Relaxed point defects in ZnAlPSe (R3m)

Each is one defect in a periodic cell, named by the atoms that it adds and removes. Nearby atoms may have rearranged, and its site needn't be the most stable one. Unless it was free, the lattice is the bulk crystal's, which may come from another functional.

One Se vacancy (Al12P12Se11Zn12, charge +2), relaxed in r2SCAN:
47
Lattice="-7.848 2.2655 -6.446 -1.962 -7.9294 -6.446 -9.8101 1.1328 6.446" pbc="T T T"
P -9.804 -5.661 -10.494
Al -9.837 -3.381 -9.841
Se -3.9 -6.771 -7.409
Se -13.756 -3.362 -7.425
Se -9.813 -3.388 -7.406
Se -5.872 -3.392 -7.402
Se -7.81 0.002 -7.409
Zn -11.785 -4.519 -6.488
Zn -7.839 -4.521 -6.492
Zn -9.813 -1.128 -6.459
Zn -3.941 -4.524 -6.417
Zn -5.877 -1.153 -6.42
Zn -13.7 -1.113 -6.426
Zn -15.313 -4.759 -6.285
Zn -8.22 2.045 -6.271
P -15.7 -4.53 -4.061
P -11.81 -4.514 -4.127
P -7.835 -4.524 -4.135
P -3.941 -4.532 -4.103
P -17.659 -1.139 -4.064
P -13.727 -1.13 -4.111
P -9.803 -1.114 -4.128
P -5.894 -1.148 -4.105
P -11.751 2.261 -4.127
Al -9.819 -5.669 -3.908
Al -13.733 -5.701 -3.393
Al -5.885 -5.689 -3.429
Al -7.868 -2.253 -3.428
Al -3.938 -2.274 -3.393
Al -15.668 -2.25 -3.391
Al -11.746 -2.238 -3.433
Al -13.698 1.14 -3.437
Al -9.813 1.129 -3.362
Al -5.885 1.099 -3.397
Se -11.795 -2.289 -0.991
Se -7.83 -2.307 -0.979
Se -3.911 -2.254 -0.964
Se -13.762 1.129 -0.996
Se -5.876 1.133 -0.963
Se -9.825 1.121 -0.932
Zn -11.802 -0.015 -0.012
Zn -7.835 -0.021 -0.048
Zn -3.926 0.004 -0.012
Zn -9.821 -2.956 0.159
P -11.792 -0.013 2.321
P -7.852 -0.042 2.314
Al -9.839 -1.116 3.053

One Se vacancy (Al12P12Se11Zn12, charge -2), loosely relaxed in r2SCAN:
47
Lattice="-7.848 2.2655 -6.446 -1.962 -7.9294 -6.446 -9.8101 1.1328 6.446" pbc="T T T"
P -9.807 -5.637 -10.556
Al -9.775 -3.394 -9.784
Se -3.947 -6.761 -7.459
Se -13.727 -3.485 -7.364
Se -5.921 -3.406 -7.43
Se -7.785 0.288 -7.354
Se -9.806 -3.33 -7.337
Zn -16.288 -4.249 -7.134
Zn -13.762 -1.203 -6.479
Zn -7.872 -4.579 -6.433
Zn -9.705 -1.005 -6.435
Zn -11.712 -4.552 -6.289
P -15.767 -4.494 -4.394
P -7.808 -4.576 -4.096
P -3.892 -4.537 -4.113
P -13.713 -1.206 -4.131
P -17.668 -1.091 -4.057
P -9.781 -1.139 -4.09
P -5.896 -1.142 -4.128
P -11.756 2.246 -4.115
P -11.628 -4.634 -3.926
Al -13.781 -5.595 -3.478
Al -15.727 -2.307 -3.455
Al -5.865 1.164 -3.464
Al -5.832 -5.674 -3.356
Al -11.742 -2.319 -3.369
Al -7.829 -2.316 -3.358
Al -3.913 -2.256 -3.42
Al -13.717 1.056 -3.403
Al -9.777 1.138 -3.39
Al -9.548 -5.875 -3.02
Se -3.924 -2.281 -0.967
Se -13.739 1.147 -0.984
Se -5.902 1.079 -0.992
Se -7.996 -2.481 -0.924
Se -11.779 -2.229 -0.94
Se -9.783 1.141 -0.934
Zn -15.734 0.034 -0.056
Zn -11.383 -6.07 0.009
Zn -13.753 -3.38 -0.023
Zn -7.884 -0.165 -0.04
Zn -11.798 0.024 -0.002
Zn -3.903 0.01 -0.011
Zn -10.184 -3.935 0.064
P -7.808 -0.063 2.297
P -11.766 0.024 2.336
Al -9.782 -1.101 3.102

One Se vacancy (Al12P12Se11Zn12, charge -1, atomic moments summing to 0.5 μB), relaxed in r2SCAN:
47
Lattice="-7.848 2.2655 -6.446 -1.962 -7.9294 -6.446 -9.8101 1.1328 6.446" pbc="T T T"
P -9.779 -5.628 -10.613
Al -9.796 -3.398 -9.806
Se -3.856 -6.78 -7.444
Se -13.802 -3.461 -7.358
Se -5.934 -3.417 -7.408
Se -9.824 -3.343 -7.359
Se -7.783 0.228 -7.379
Zn -16.251 -4.259 -6.857
Zn -13.755 -1.179 -6.452
Zn -7.903 -4.582 -6.419
Zn -9.728 -1.025 -6.445
Zn -11.759 -4.547 -6.343
P -15.754 -4.504 -4.322
P -7.843 -4.569 -4.067
P -3.916 -4.539 -4.111
P -13.725 -1.185 -4.106
P -17.672 -1.128 -4.091
P -9.787 -1.133 -4.103
P -5.903 -1.143 -4.116
P -11.757 2.257 -4.113
P -11.673 -4.601 -3.981
Al -13.767 -5.622 -3.464
Al -5.859 -5.672 -3.354
Al -15.724 -2.302 -3.424
Al -11.748 -2.296 -3.374
Al -7.843 -2.297 -3.352
Al -3.921 -2.261 -3.419
Al -13.717 1.082 -3.394
Al -9.769 1.149 -3.433
Al -5.87 1.154 -3.441
Al -9.674 -5.807 -3.124
Se -3.928 -2.276 -0.966
Se -5.874 1.084 -0.978
Se -13.754 1.182 -0.972
Se -9.775 1.152 -0.967
Se -7.975 -2.44 -0.908
Se -11.759 -2.269 -0.941
Zn -11.296 -6.262 -0.077
Zn -10.032 -3.881 0.009
Zn -13.755 -3.389 -0.02
Zn -7.871 -0.106 -0.03
Zn -15.721 0.014 -0.035
Zn -11.784 0.025 -0.025
Zn -3.857 0.005 -0.006
P -11.772 0.013 2.316
P -7.822 -0.046 2.318
Al -9.799 -1.118 3.068

One Se vacancy (Al12P12Se11Zn12, charge -3, atomic moments summing to 0.4 μB), loosely relaxed in r2SCAN:
47
Lattice="-7.848 2.2655 -6.446 -1.962 -7.9294 -6.446 -9.8101 1.1328 6.446" pbc="T T T"
P -9.782 -5.649 -10.46
Al -9.763 -3.385 -9.782
Zn -16.76 -4.213 -7.356
Se -13.87 -3.48 -7.386
Se -5.865 -3.375 -7.411
Se -7.814 0.203 -7.361
Se -3.793 -6.822 -7.35
Se -9.834 -3.348 -7.34
Zn -7.839 -4.557 -6.51
Zn -13.779 -1.218 -6.479
Zn -11.842 -4.51 -6.362
Zn -9.726 -1.04 -6.442
P -15.675 -4.531 -4.201
P -7.783 -4.536 -4.197
P -3.89 -4.537 -4.096
P -13.706 -1.178 -4.13
P -17.638 -1.119 -4.067
P -9.782 -1.125 -4.091
P -5.877 -1.127 -4.112
P -11.746 2.254 -4.101
P -11.666 -4.59 -4.011
Al -5.858 -5.657 -3.358
Al -13.74 -5.611 -3.361
Al -15.687 -2.321 -3.418
Al -11.745 -2.301 -3.368
Al -7.82 -2.306 -3.389
Al -3.9 -2.255 -3.408
Al -13.73 1.088 -3.394
Al -9.777 1.145 -3.358
Al -5.81 1.167 -3.404
Al -9.609 -5.767 -3.229
Se -7.987 -2.468 -0.961
Se -3.937 -2.28 -0.956
Se -5.863 1.062 -0.951
Se -13.771 1.238 -0.979
Se -11.755 -2.234 -0.931
Se -9.801 1.135 -0.917
Zn -7.878 -0.175 -0.062
Zn -10.135 -3.985 0.007
Zn -13.72 -3.409 -0.011
Zn -11.85 0.04 -0.009
Zn -3.837 0.014 0.002
Zn -15.71 0.061 -0.037
Zn -11.169 -6.25 0.163
P -7.822 -0.057 2.253
P -11.754 0.02 2.349
Al -9.774 -1.13 3.086

One P vacancy (Al12P11Se12Zn12, charge +3), relaxed in r2SCAN:
47
Lattice="-7.848 2.2655 -6.446 -1.962 -7.9294 -6.446 -9.8101 1.1328 6.446" pbc="T T T"
Al -9.797 -2.81 -9.638
Se -3.992 -6.753 -7.406
Se -13.753 -3.389 -7.386
Se -9.804 -3.448 -7.384
Se -5.851 -3.372 -7.385
Se -7.846 -0.08 -7.409
Zn -15.693 -4.577 -6.475
Zn -9.871 -1.134 -6.463
Zn -11.84 -4.511 -6.44
Zn -7.77 -4.484 -6.431
Zn -13.743 -1.143 -6.425
P -11.757 -4.553 -4.123
P -15.662 -4.487 -4.147
P -7.821 -4.514 -4.117
P -3.957 -4.53 -4.14
P -9.813 -1.196 -4.142
P -5.906 -1.158 -4.138
P -17.606 -1.123 -4.148
P -13.729 -1.129 -4.107
P -11.829 2.298 -4.139
Al -13.711 -5.656 -3.428
Al -9.772 -5.638 -3.433
Al -11.8 -2.309 -3.412
Al -3.931 -2.266 -3.42
Al -15.662 -2.243 -3.35
Al -13.787 1.133 -3.413
Al -5.899 -5.652 -3.346
Al -7.848 -2.28 -3.345
Al -10.331 0.833 -3.206
Al -5.371 0.854 -3.191
Se -9.767 -5.643 -0.972
Se -3.948 -2.28 -0.981
Se -11.755 -2.242 -0.977
Se -13.701 1.134 -0.978
Se -7.846 -2.286 -0.938
Se -9.774 1.151 -0.949
Se -5.921 1.165 -0.936
Zn -9.846 -3.377 -0.032
Zn -13.681 -3.348 -0.023
Zn -7.856 -0.068 0.01
Zn -3.953 -0.054 -0.014
Zn -15.625 0.031 -0.021
Zn -11.768 -0.001 0.016
P -11.78 -0.004 2.34
P -7.86 0.03 2.327
Al -9.792 -1.115 3.016
Zn -9.827 1.121 5.725

One P vacancy (Al12P11Se12Zn12, charge -3), loosely relaxed in r2SCAN:
47
Lattice="-7.848 2.2655 -6.446 -1.962 -7.9294 -6.446 -9.8101 1.1328 6.446" pbc="T T T"
Zn -9.504 -5.496 -12.176
Al -10.08 -3.838 -10.128
Se -9.824 -3.374 -7.491
Se -5.917 -3.415 -7.466
Se -3.826 -6.836 -7.377
Se -13.727 -3.404 -7.429
Se -7.833 0.105 -7.379
Zn -7.922 -4.572 -6.518
Zn -3.972 -4.569 -6.487
Zn -15.712 -4.515 -6.451
Zn -5.941 -1.155 -6.488
Zn -11.715 -4.5 -6.432
Zn -9.744 -1.137 -6.429
P -7.886 -4.551 -4.17
P -3.978 -4.503 -4.152
P -5.892 -1.191 -4.153
P -15.851 -4.589 -4.117
P -11.817 -4.485 -4.095
P -17.789 -1.237 -4.11
P -13.749 -1.139 -4.13
P -9.752 -0.977 -4.087
P -11.605 2.242 -4.087
Al -6.403 1.12 -3.681
Al -5.903 -5.674 -3.462
Al -15.768 -2.307 -3.467
Al -7.868 -2.273 -3.461
Al -9.842 -5.68 -3.434
Al -13.823 -5.635 -3.354
Al -3.941 -2.272 -3.411
Al -11.711 -2.188 -3.424
Al -13.634 1.15 -3.426
Al -9.19 1.488 -3.313
Se -9.783 -5.646 -1.029
Se -7.845 -2.259 -0.981
Se -3.907 -2.251 -0.963
Se -11.774 -2.249 -0.97
Se -13.719 1.12 -0.974
Se -5.877 1.109 -1.044
Se -9.796 1.142 -0.864
Zn -9.802 -3.42 0.004
Zn -5.873 -3.396 -0.031
Zn -11.764 0.006 0.039
Zn -7.794 0.029 0.016
Zn -3.9 0.067 0.017
P -7.828 -0.059 2.352
P -11.775 0.001 2.367
Al -9.83 -1.22 3.089

One P vacancy (Al12P11Se12Zn12, charge +1), loosely relaxed in r2SCAN:
47
Lattice="-7.848 2.2655 -6.446 -1.962 -7.9294 -6.446 -9.8101 1.1328 6.446" pbc="T T T"
Al -9.822 -3.088 -9.797
Se -9.824 -3.457 -7.45
Se -13.749 -3.4 -7.414
Se -5.897 -3.402 -7.398
Se -3.875 -6.834 -7.346
Se -7.865 0.067 -7.343
Zn -11.816 -4.582 -6.456
Zn -15.732 -4.522 -6.485
Zn -9.807 -1.154 -6.514
Zn -7.846 -4.532 -6.425
Zn -8.006 2.183 -5.825
P -3.969 -4.517 -4.164
P -5.893 -1.182 -4.162
P -9.79 -1.133 -4.182
P -11.763 2.286 -4.184
P -7.888 -4.552 -4.088
P -15.655 -4.513 -4.13
P -11.761 -4.521 -4.119
P -17.623 -1.105 -4.13
P -13.736 -1.13 -4.132
Al -9.718 1.189 -3.64
Al -13.684 -5.677 -3.358
Al -5.911 -5.67 -3.404
Al -15.682 -2.256 -3.376
Al -7.867 -2.281 -3.403
Al -3.897 -2.253 -3.441
Al -11.764 -2.243 -3.424
Al -13.712 1.133 -3.422
Al -9.849 -5.688 -3.317
Al -5.613 0.961 -3.345
Se -9.756 1.167 -1.125
Se -11.759 -2.254 -0.987
Se -7.859 -2.279 -0.969
Se -3.929 -2.267 -1.011
Se -13.718 1.136 -0.984
Se -5.946 1.145 -1.002
Se -9.951 -5.746 -0.821
Zn -13.724 -3.41 -0.065
Zn -15.708 0.018 -0.063
Zn -11.725 0.024 -0.071
Zn -3.937 0.016 -0.069
Zn -9.821 -3.435 -0.039
Zn -5.888 -3.398 -0.023
Zn -7.92 -0.018 -0.014
P -11.747 0.018 2.287
P -7.838 0.002 2.325
Al -9.802 -1.082 3.09

One P vacancy (Al12P11Se12Zn12, charge -1), loosely relaxed in r2SCAN:
47
Lattice="-7.848 2.2655 -6.446 -1.962 -7.9294 -6.446 -9.8101 1.1328 6.446" pbc="T T T"
Zn -9.847 -5.031 -12.178
Al -9.835 -3.368 -10.217
Se -9.817 -3.499 -7.653
Se -3.912 -6.765 -7.403
Se -13.753 -3.426 -7.419
Se -5.957 -3.348 -7.438
Se -7.871 0.221 -7.264
Zn -9.734 -1.223 -6.563
Zn -7.906 -4.571 -6.504
Zn -11.749 -4.543 -6.503
Zn -4.01 -4.489 -6.503
Zn -13.715 -1.156 -6.467
Zn -5.956 -1.077 -6.475
Zn -15.76 -4.516 -6.426
P -7.862 -4.632 -4.15
P -3.994 -4.457 -4.169
P -9.767 -1.253 -4.2
P -15.954 -4.562 -4.09
P -11.839 -4.552 -4.149
P -13.741 -1.161 -4.125
P -5.9 -1.199 -4.137
P -17.642 -1.007 -4.124
P -11.493 2.165 -4.09
Al -7.82 -2.376 -3.452
Al -9.856 -5.679 -3.377
Al -5.853 -5.736 -3.44
Al -13.874 -5.641 -3.408
Al -15.763 -2.272 -3.431
Al -11.763 -2.289 -3.439
Al -3.921 -2.238 -3.414
Al -9.297 0.982 -3.434
Al -6.339 1.01 -3.388
Al -13.581 1.116 -3.396
Se -11.782 -2.261 -0.994
Se -7.805 -2.258 -0.996
Se -3.891 -2.301 -0.978
Se -13.709 1.132 -0.957
Se -9.741 1.091 -0.972
Se -9.869 -5.63 -0.916
Se -5.866 1.067 -0.944
Zn -9.771 -3.333 -0.021
Zn -11.749 -0.004 -0.006
Zn -3.853 -0.032 0.024
Zn -7.818 -0.009 0.071
P -11.752 0.018 2.337
P -7.764 -0.025 2.401
Al -9.777 -1.053 3.174

One P vacancy (Al12P11Se12Zn12, charge -2, atomic moments summing to 0.4 μB), loosely relaxed in r2SCAN:
47
Lattice="-7.848 2.2655 -6.446 -1.962 -7.9294 -6.446 -9.8101 1.1328 6.446" pbc="T T T"
Zn -9.749 -5.645 -10.738
Al -9.891 -3.348 -10.02
Se -13.723 -3.395 -7.456
Se -9.818 -3.396 -7.51
Se -5.902 -3.405 -7.469
Se -3.801 -6.879 -7.379
Se -7.856 0.144 -7.379
Zn -7.879 -4.553 -6.522
Zn -15.731 -4.501 -6.502
Zn -11.749 -4.522 -6.484
Zn -9.737 -1.128 -6.534
P -15.632 -4.553 -4.16
P -7.861 -4.536 -4.168
P -3.984 -4.463 -4.199
P -9.826 -1.163 -4.178
P -5.852 -1.22 -4.195
P -17.659 -1.081 -4.155
P -13.75 -1.143 -4.154
P -11.827 2.276 -4.183
P -11.757 -4.544 -4.141
Al -5.859 1.042 -3.586
Al -5.882 -5.648 -3.459
Al -15.735 -2.287 -3.458
Al -7.835 -2.263 -3.459
Al -3.913 -2.262 -3.453
Al -9.863 1.123 -3.507
Al -11.776 -2.28 -3.445
Al -13.761 1.135 -3.449
Al -13.71 -5.665 -3.348
Al -9.792 -5.65 -3.344
Se -5.886 1.125 -1.072
Se -11.776 -2.255 -1.005
Se -7.84 -2.255 -1.009
Se -3.911 -2.257 -1.009
Se -13.729 1.126 -1.011
Se -9.787 1.149 -1.037
Se -9.868 -5.697 -0.932
Zn -13.766 -3.478 -0.098
Zn -9.803 -3.441 -0.052
Zn -5.871 -3.393 -0.051
Zn -15.775 0.015 -0.092
Zn -3.886 0.064 -0.093
Zn -11.759 0.013 -0.035
Zn -7.826 0.018 -0.041
P -11.753 0.008 2.305
P -7.86 0.023 2.303
Al -9.801 -1.12 3.099

One P vacancy (Al12P11Se12Zn12, charge -4, atomic moments summing to 0.4 μB), relaxed in r2SCAN:
47
Lattice="-7.848 2.2655 -6.446 -1.962 -7.9294 -6.446 -9.8101 1.1328 6.446" pbc="T T T"
Zn -9.689 -5.591 -12.142
Al -9.925 -3.974 -10.093
Se -9.809 -3.382 -7.454
Se -3.866 -6.832 -7.41
Se -13.722 -3.409 -7.422
Se -5.896 -3.398 -7.44
Se -7.854 0.076 -7.411
Zn -7.904 -4.564 -6.484
Zn -3.96 -4.589 -6.447
Zn -15.728 -4.504 -6.443
Zn -11.708 -4.539 -6.444
Zn -9.756 -1.151 -6.422
Zn -5.957 -1.127 -6.45
P -15.807 -4.564 -4.115
P -3.893 -4.564 -4.116
P -11.798 -4.51 -4.102
P -7.847 -4.53 -4.138
P -17.742 -1.213 -4.115
P -13.737 -1.134 -4.128
P -5.902 -1.089 -4.118
P -9.776 -1.013 -4.086
P -11.652 2.237 -4.087
Al -6.444 1.322 -3.651
Al -5.859 -5.679 -3.459
Al -15.74 -2.291 -3.457
Al -7.849 -2.235 -3.458
Al -9.207 1.481 -3.495
Al -9.811 -5.662 -3.412
Al -13.813 -5.64 -3.382
Al -3.976 -2.294 -3.446
Al -11.713 -2.214 -3.43
Al -13.66 1.16 -3.43
Se -9.826 -5.675 -1.008
Se -11.775 -2.264 -0.974
Se -7.846 -2.251 -0.974
Se -3.909 -2.254 -0.974
Se -13.728 1.126 -0.974
Se -5.876 1.124 -1.012
Se -9.807 1.134 -0.934
Zn -9.8 -3.441 0.002
Zn -5.87 -3.394 -0.033
Zn -11.748 0.008 0.022
Zn -7.822 0.056 0.003
Zn -3.919 0.064 0.023
P -7.843 -0.03 2.346
P -11.787 -0.01 2.351
Al -9.828 -1.213 3.064

One Zn vacancy (Al12P12Se12Zn11, charge -2), loosely relaxed in r2SCAN:
47
Lattice="-7.848 2.2655 -6.446 -1.962 -7.9294 -6.446 -9.8101 1.1328 6.446" pbc="T T T"
P -9.814 -5.664 -10.621
Al -9.802 -3.467 -9.866
Se -3.81 -6.871 -7.39
Se -13.726 -3.415 -7.4
Se -9.807 -3.376 -7.405
Se -5.87 -3.39 -7.404
Se -7.855 0.134 -7.391
Zn -3.931 -4.635 -6.483
Zn -15.774 -4.494 -6.475
Zn -7.848 -4.526 -6.464
Zn -9.731 -1.079 -6.481
Zn -5.981 -1.089 -6.481
Zn -11.751 -4.537 -6.424
P -15.702 -4.532 -4.124
P -11.774 -4.536 -4.095
P -7.843 -4.529 -4.124
P -3.921 -4.539 -4.122
P -17.66 -1.139 -4.124
P -13.735 -1.133 -4.117
P -9.804 -1.122 -4.123
P -5.89 -1.126 -4.121
P -11.757 2.263 -4.122
Al -5.876 -5.665 -3.406
Al -15.706 -2.273 -3.403
Al -11.758 -2.263 -3.406
Al -7.842 -2.257 -3.407
Al -3.922 -2.265 -3.417
Al -13.723 1.143 -3.403
Al -9.742 1.169 -3.409
Al -5.944 1.175 -3.422
Al -13.756 -5.658 -3.331
Al -9.792 -5.655 -3.332
Se -9.885 -5.708 -0.952
Se -11.772 -2.269 -0.967
Se -7.849 -2.262 -0.955
Se -3.927 -2.263 -0.97
Se -13.734 1.129 -0.964
Se -5.868 1.128 -0.96
Se -9.804 1.127 -0.943
Zn -9.814 -3.485 -0.029
Zn -5.88 -3.406 -0.014
Zn -11.782 -0.011 0.007
Zn -7.832 0.003 0.023
Zn -3.843 0.051 -0.034
P -11.768 0.001 2.334
P -7.852 -0.002 2.352
Al -9.815 -1.158 3.115

One Zn vacancy (Al12P12Se12Zn11, charge -1, atomic moments summing to 0.5 μB), relaxed in r2SCAN:
47
Lattice="-7.848 2.2655 -6.446 -1.962 -7.9294 -6.446 -9.8101 1.1328 6.446" pbc="T T T"
P -9.809 -5.663 -10.391
Al -9.8 -3.337 -9.867
Se -3.784 -6.887 -7.355
Se -13.721 -3.411 -7.415
Se -9.811 -3.397 -7.415
Se -5.872 -3.393 -7.417
Se -7.855 0.165 -7.356
Zn -15.764 -4.488 -6.493
Zn -7.838 -4.523 -6.458
Zn -9.73 -1.087 -6.505
Zn -5.975 -1.094 -6.511
Zn -11.768 -4.542 -6.426
P -3.928 -4.524 -4.153
P -5.881 -1.138 -4.153
P -15.669 -4.535 -4.14
P -11.763 -4.549 -4.093
P -7.848 -4.531 -4.118
P -9.817 -1.152 -4.146
P -17.647 -1.108 -4.137
P -13.74 -1.136 -4.127
P -11.791 2.269 -4.147
Al -5.875 -5.66 -3.41
Al -15.707 -2.273 -3.408
Al -11.776 -2.277 -3.403
Al -7.839 -2.257 -3.411
Al -3.916 -2.261 -3.422
Al -13.745 1.136 -3.404
Al -9.857 1.105 -3.429
Al -5.828 1.112 -3.421
Al -13.73 -5.664 -3.311
Al -9.793 -5.655 -3.302
Se -11.766 -2.266 -0.963
Se -7.848 -2.259 -0.969
Se -3.919 -2.266 -0.978
Se -13.733 1.136 -0.964
Se -9.807 1.128 -0.971
Se -5.884 1.132 -0.969
Se -9.917 -5.727 -0.905
Zn -13.74 -3.498 -0.065
Zn -3.843 0.043 -0.061
Zn -9.807 -3.481 -0.044
Zn -5.88 -3.405 -0.024
Zn -11.789 -0.009 0.006
Zn -7.847 -0.007 0.019
P -11.76 0.007 2.341
P -7.859 0.015 2.352
Al -9.808 -1.129 3.135

One Al vacancy (Al11P12Se12Zn12, charge -3), relaxed in r2SCAN:
47
Lattice="-7.848 2.2655 -6.446 -1.962 -7.9294 -6.446 -9.8101 1.1328 6.446" pbc="T T T"
P -9.842 -5.686 -10.545
Al -9.79 -3.414 -9.828
Se -3.912 -6.813 -7.413
Se -13.74 -3.416 -7.437
Se -9.811 -3.423 -7.393
Se -5.865 -3.387 -7.431
Se -7.856 0.012 -7.412
Zn -15.811 -4.453 -6.451
Zn -19.504 -4.471 -6.445
Zn -7.818 -4.523 -6.351
Zn -9.796 -1.153 -6.436
Zn -11.822 -4.539 -6.337
P -11.674 -4.618 -4.061
P -7.904 -4.569 -4.081
P -15.702 -4.531 -4.101
P -3.889 -4.538 -4.118
P -9.811 -1.171 -4.101
P -17.66 -1.142 -4.103
P -13.704 -1.12 -4.123
P -5.872 -1.103 -4.12
P -11.805 2.278 -4.105
Al -13.664 -5.598 -3.454
Al -5.94 -5.589 -3.458
Al -11.792 -2.392 -3.46
Al -7.806 -2.357 -3.461
Al -13.851 1.173 -3.463
Al -15.668 -2.251 -3.432
Al -3.903 -2.256 -3.426
Al -9.855 1.105 -3.405
Al -5.886 1.153 -3.381
Se -9.814 -5.673 -1.077
Se -11.741 -2.273 -0.975
Se -7.862 -2.28 -0.995
Se -3.921 -2.27 -0.97
Se -9.812 1.125 -0.967
Se -13.722 1.162 -0.978
Se -5.909 1.131 -0.946
Zn -9.806 -3.545 -0.008
Zn -13.705 -3.406 -0.02
Zn -5.923 -3.429 -0.014
Zn -15.682 0.029 -0.023
Zn -11.786 -0.008 -0.004
Zn -3.929 0.016 0.004
Zn -7.881 -0.069 0.107
P -11.752 0.008 2.341
P -7.872 0.121 2.381
Al -9.715 -1.11 2.992

One Al vacancy (Al11P12Se12Zn12, charge -2, atomic moments summing to 0.5 μB), relaxed in r2SCAN:
47
Lattice="-7.848 2.2655 -6.446 -1.962 -7.9294 -6.446 -9.8101 1.1328 6.446" pbc="T T T"
P -9.83 -5.677 -10.552
Al -9.803 -3.407 -9.837
Se -3.895 -6.811 -7.409
Se -13.76 -3.426 -7.412
Se -9.842 -3.4 -7.403
Se -5.89 -3.406 -7.424
Se -7.844 0.029 -7.41
Zn -7.877 -4.554 -6.487
Zn -15.83 -4.481 -6.433
Zn -13.771 -1.164 -6.45
Zn -9.79 -1.124 -6.45
Zn -11.821 -4.535 -6.344
P -7.746 -4.477 -4.185
P -15.686 -4.557 -4.094
P -11.654 -4.589 -4.069
P -3.924 -4.538 -4.124
P -17.671 -1.118 -4.093
P -13.729 -1.134 -4.111
P -9.848 -1.147 -4.113
P -5.888 -1.135 -4.126
P -11.798 2.234 -4.114
Al -5.89 -5.697 -3.393
Al -13.639 -5.609 -3.438
Al -11.813 -2.373 -3.443
Al -15.698 -2.272 -3.436
Al -7.874 -2.259 -3.394
Al -3.906 -2.259 -3.412
Al -13.843 1.145 -3.443
Al -9.83 1.116 -3.392
Al -5.888 1.137 -3.395
Se -9.789 -5.657 -1.087
Se -11.754 -2.269 -0.965
Se -7.878 -2.287 -0.968
Se -3.933 -2.273 -0.962
Se -13.725 1.142 -0.965
Se -9.8 1.135 -0.956
Se -5.902 1.098 -0.96
Zn -11.639 -6.721 -0.007
Zn -9.83 -3.548 0.014
Zn -13.716 -3.408 -0.027
Zn -15.693 0.012 -0.031
Zn -11.775 -0.004 0.001
Zn -3.905 0.012 -0.005
Zn -7.871 -0.056 0.097
P -11.75 0.01 2.342
P -7.835 0.122 2.372
Al -9.713 -1.084 3.006

One interstitial Se atom (Al12P12Se13Zn12, charge -2), relaxed in r2SCAN:
49
Lattice="-7.848 2.2655 -6.446 -1.962 -7.9294 -6.446 -9.8101 1.1328 6.446" pbc="T T T"
P -9.817 -5.669 -10.597
Al -9.836 -3.402 -9.899
Se -3.852 -6.671 -7.474
Se -7.707 -0.007 -7.469
Se -5.991 -3.461 -7.435
Se -9.894 -3.35 -7.449
Se -13.925 -3.772 -7.224
Zn -8.012 -4.623 -6.52
Zn -15.901 -4.778 -6.366
Zn -11.793 -4.531 -6.42
Zn -14.198 -1.408 -6.359
Zn -9.626 -1.115 -6.373
P -3.824 -4.522 -4.288
P -5.827 -1.055 -4.273
P -7.92 -4.577 -4.214
P -15.719 -4.541 -4.074
P -11.765 -4.521 -4.106
P -9.674 -1.17 -4.064
P -17.675 -1.149 -4.082
P -13.718 -1.127 -4.136
P -11.736 2.392 -4.065
Al -11.702 -2.237 -3.481
Al -9.811 1.129 -3.451
Al -13.677 1.173 -3.479
Al -13.724 -5.669 -3.443
Al -9.816 -5.666 -3.41
Al -15.686 -2.26 -3.408
Al -5.902 1.112 -3.448
Al -5.863 -5.46 -3.285
Al -7.648 -2.362 -3.278
Al -3.886 -2.248 -3.342
Se -5.675 -3.305 -2.133
Se -11.844 -2.183 -1.057
Se -13.705 1.012 -1.055
Se -9.843 -5.689 -0.958
Se -5.885 1.041 -0.999
Se -9.737 1.177 -1.002
Se -3.317 -1.908 -0.914
Se -8.244 -2.232 -0.785
Zn -13.741 -3.326 -0.114
Zn -15.643 -0.052 -0.102
Zn -11.676 0.054 -0.056
Zn -7.856 -0.007 0.03
Zn -0.049 -0.032 -0.046
Zn -10.1 -3.453 0.067
Zn -3.814 0.165 0.071
P -11.733 0.019 2.254
P -7.835 0.001 2.344
Al -9.806 -1.127 3.007

One interstitial Se atom (Al12P12Se13Zn12, charge -1, atomic moments summing to 0.6 μB), relaxed in r2SCAN:
49
Lattice="-7.848 2.2655 -6.446 -1.962 -7.9294 -6.446 -9.8101 1.1328 6.446" pbc="T T T"
P -9.805 -5.66 -10.591
Al -9.821 -3.396 -9.885
Se -3.884 -6.734 -7.475
Se -7.771 0.001 -7.469
Se -5.998 -3.468 -7.421
Se -9.886 -3.39 -7.431
Se -13.937 -3.746 -7.255
Zn -15.91 -4.778 -6.38
Zn -11.812 -4.55 -6.424
Zn -7.968 -4.604 -6.443
Zn -9.675 -1.183 -6.386
Zn -14.256 -1.448 -6.284
P -3.836 -4.532 -4.288
P -5.842 -1.059 -4.274
P -15.711 -4.54 -4.085
P -11.744 -4.525 -4.111
P -7.846 -4.533 -4.117
P -9.693 -1.163 -4.076
P -17.67 -1.14 -4.089
P -13.726 -1.129 -4.094
P -11.739 2.377 -4.071
Al -13.714 -5.664 -3.457
Al -11.707 -2.249 -3.47
Al -3.85 -2.226 -3.539
Al -9.804 1.133 -3.462
Al -13.69 1.178 -3.466
Al -9.786 -5.651 -3.388
Al -15.696 -2.265 -3.394
Al -5.892 1.123 -3.434
Al -5.81 -5.468 -3.249
Al -7.637 -2.305 -3.249
Se -5.468 -3.19 -1.932
Se -3.264 -1.88 -1.087
Se -11.864 -2.217 -1.05
Se -13.745 1.012 -1.046
Se -5.916 1.059 -0.982
Se -9.759 1.167 -1.023
Se -9.851 -5.689 -0.949
Se -8.225 -2.266 -0.813
Zn -13.768 -3.38 -0.125
Zn -15.701 -0.053 -0.111
Zn -11.701 0.042 -0.118
Zn -7.888 -0.022 0.019
Zn -0.036 -0.02 -0.029
Zn -10.108 -3.457 0.06
Zn -3.898 0.146 0.065
P -11.698 0.04 2.186
P -7.829 0.021 2.333
Al -9.797 -1.116 2.993
